Relaxed surfaces of YSnCd (Pnma)

Miller indices refer to the conventional cell with roughly a = 7.3 Å, b = 4.5 Å, c = 8.9 Å. A slab's termination, or an adsorbate's site, needn't be the most stable one. Unless it was free, the lattice is the bulk crystal's, which may come from another functional.

A (001) slab (4 Cd, 4 Sn and 4 Y atoms), relaxed in RPBE:
12
Lattice="4.6122 0 0 0 7.4547 0 0 0 23.0514" pbc="T T F"
Cd 1.153 1.267 7.488
Sn 1.153 5.566 7.959
Y 3.459 3.561 8.834
Y 3.459 7.253 9.536
Sn 1.153 1.817 10.593
Cd 1.153 4.929 10.822
Cd 3.459 2.525 12.229
Sn 3.459 5.638 12.458
Y 1.153 0.202 13.515
Y 1.153 3.894 14.217
Sn 3.459 1.889 15.092
Cd 3.459 6.188 15.563

A (001) slab with H added as an adsorbate (8 Cd, 1 H, 8 Sn and 8 Y atoms), relaxed in RPBE with the first 12 atoms held:
25
Lattice="4.6122 7.4547 0 -4.6122 7.4547 0 0 0 23.0514" pbc="T T F"
Cd -3.459 8.722 6.238
Cd 1.153 8.722 6.238
Sn 1.153 5.566 6.709
Sn 1.153 13.021 6.709
Y -1.153 3.561 7.584
Y -1.153 11.016 7.584
Y -1.153 7.253 8.286
Y 3.459 7.253 8.286
Sn -3.459 9.271 9.343
Sn 1.153 9.271 9.343
Cd 1.153 4.929 9.572
Cd 1.153 12.384 9.572
Cd -1.137 2.477 11.006
Cd -1.169 9.934 11.006
Sn -1.143 5.597 11.229
Sn 3.45 5.598 11.233
Y 1.152 7.669 12.142
Y -3.458 7.58 12.319
Y 1.154 11.375 12.932
Y 1.152 3.843 12.983
H -3.449 5.916 13.73
Sn -1.137 9.333 13.879
Sn 3.443 9.331 13.879
Cd -0.646 6.263 14.373
Cd 2.934 6.264 14.383

A (001) slab (8 Cd, 8 Sn and 8 Y atoms), relaxed in RPBE with the first 12 atoms held:
24
Lattice="4.6122 7.4547 0 -4.6122 7.4547 0 0 0 23.0514" pbc="T T F"
Cd -3.459 8.722 6.238
Cd 1.153 8.722 6.238
Sn 1.153 5.566 6.709
Sn 1.153 13.021 6.709
Y -1.153 3.561 7.584
Y -1.153 11.016 7.584
Y -1.153 7.253 8.286
Y 3.459 7.253 8.286
Sn -3.459 9.271 9.343
Sn 1.153 9.271 9.343
Cd 1.153 4.929 9.572
Cd 1.153 12.384 9.572
Cd -1.16 2.499 10.973
Cd -1.16 9.95 10.974
Sn -1.146 5.596 11.281
Sn -1.146 13.048 11.278
Y -3.481 7.636 12.171
Y 1.134 7.636 12.176
Y 1.155 3.799 12.931
Y 1.154 11.252 12.93
Sn -1.153 9.272 13.836
Sn 3.46 9.272 13.836
Cd -1.883 6.231 14.497
Cd 2.75 6.225 14.492

A (001) slab with CH3 added as an adsorbate (1 C, 8 Cd, 3 H, 8 Sn and 8 Y atoms), relaxed in RPBE with the first 12 atoms held:
28
Lattice="4.6122 7.4547 0 -4.6122 7.4547 0 0 0 23.0514" pbc="T T F"
Cd -3.459 8.722 6.238
Cd 1.153 8.722 6.238
Sn 1.153 5.566 6.709
Sn 1.153 13.021 6.709
Y -1.153 3.561 7.584
Y -1.153 11.016 7.584
Y -1.153 7.253 8.286
Y 3.459 7.253 8.286
Sn -3.459 9.271 9.343
Sn 1.153 9.271 9.343
Cd 1.153 4.929 9.572
Cd 1.153 12.384 9.572
Cd -1.195 2.561 10.989
Cd -1.118 9.935 10.997
Sn -1.143 13.025 11.227
Sn -1.176 5.6 11.401
Y -3.481 7.679 12.081
Y 1.194 7.656 12.082
Y 1.171 3.759 12.922
Y 1.016 11.365 13.187
Sn -1.197 9.199 13.847
Sn 3.423 9.315 13.841
Cd 3.353 6.297 14.158
Cd 0.105 6.428 14.708
H -2.915 5.574 14.985
C 0.647 12.772 15.254
H 0.596 11.711 15.59
H 0.461 13.354 16.168

A (001) slab with CH3 added as an adsorbate (1 C, 8 Cd, 3 H, 8 Sn and 8 Y atoms), relaxed in RPBE with the first 12 atoms held:
28
Lattice="4.6122 7.4547 0 -4.6122 7.4547 0 0 0 23.0514" pbc="T T F"
Cd -3.459 8.722 6.238
Cd 1.153 8.722 6.238
Sn 1.153 5.566 6.709
Sn 1.153 13.021 6.709
Y -1.153 3.561 7.584
Y -1.153 11.016 7.584
Y -1.153 7.253 8.286
Y 3.459 7.253 8.286
Sn -3.459 9.271 9.343
Sn 1.153 9.271 9.343
Cd 1.153 4.929 9.572
Cd 1.153 12.384 9.572
Cd -1.133 2.461 11.001
Cd -1.173 9.912 11.002
Sn -1.146 5.585 11.271
Sn 3.453 5.584 11.272
Y 1.154 7.676 12.01
Y -3.459 7.518 12.437
Y 1.154 3.782 12.951
Y 1.153 11.395 12.967
Sn -1.123 9.334 13.878
Sn 3.431 9.335 13.877
Cd -0.379 6.423 14.381
Cd 2.679 6.428 14.389
C -3.461 5.804 14.564
H -2.59 5.264 15.017
H 0.271 12.732 15.013
H -3.454 6.785 15.071
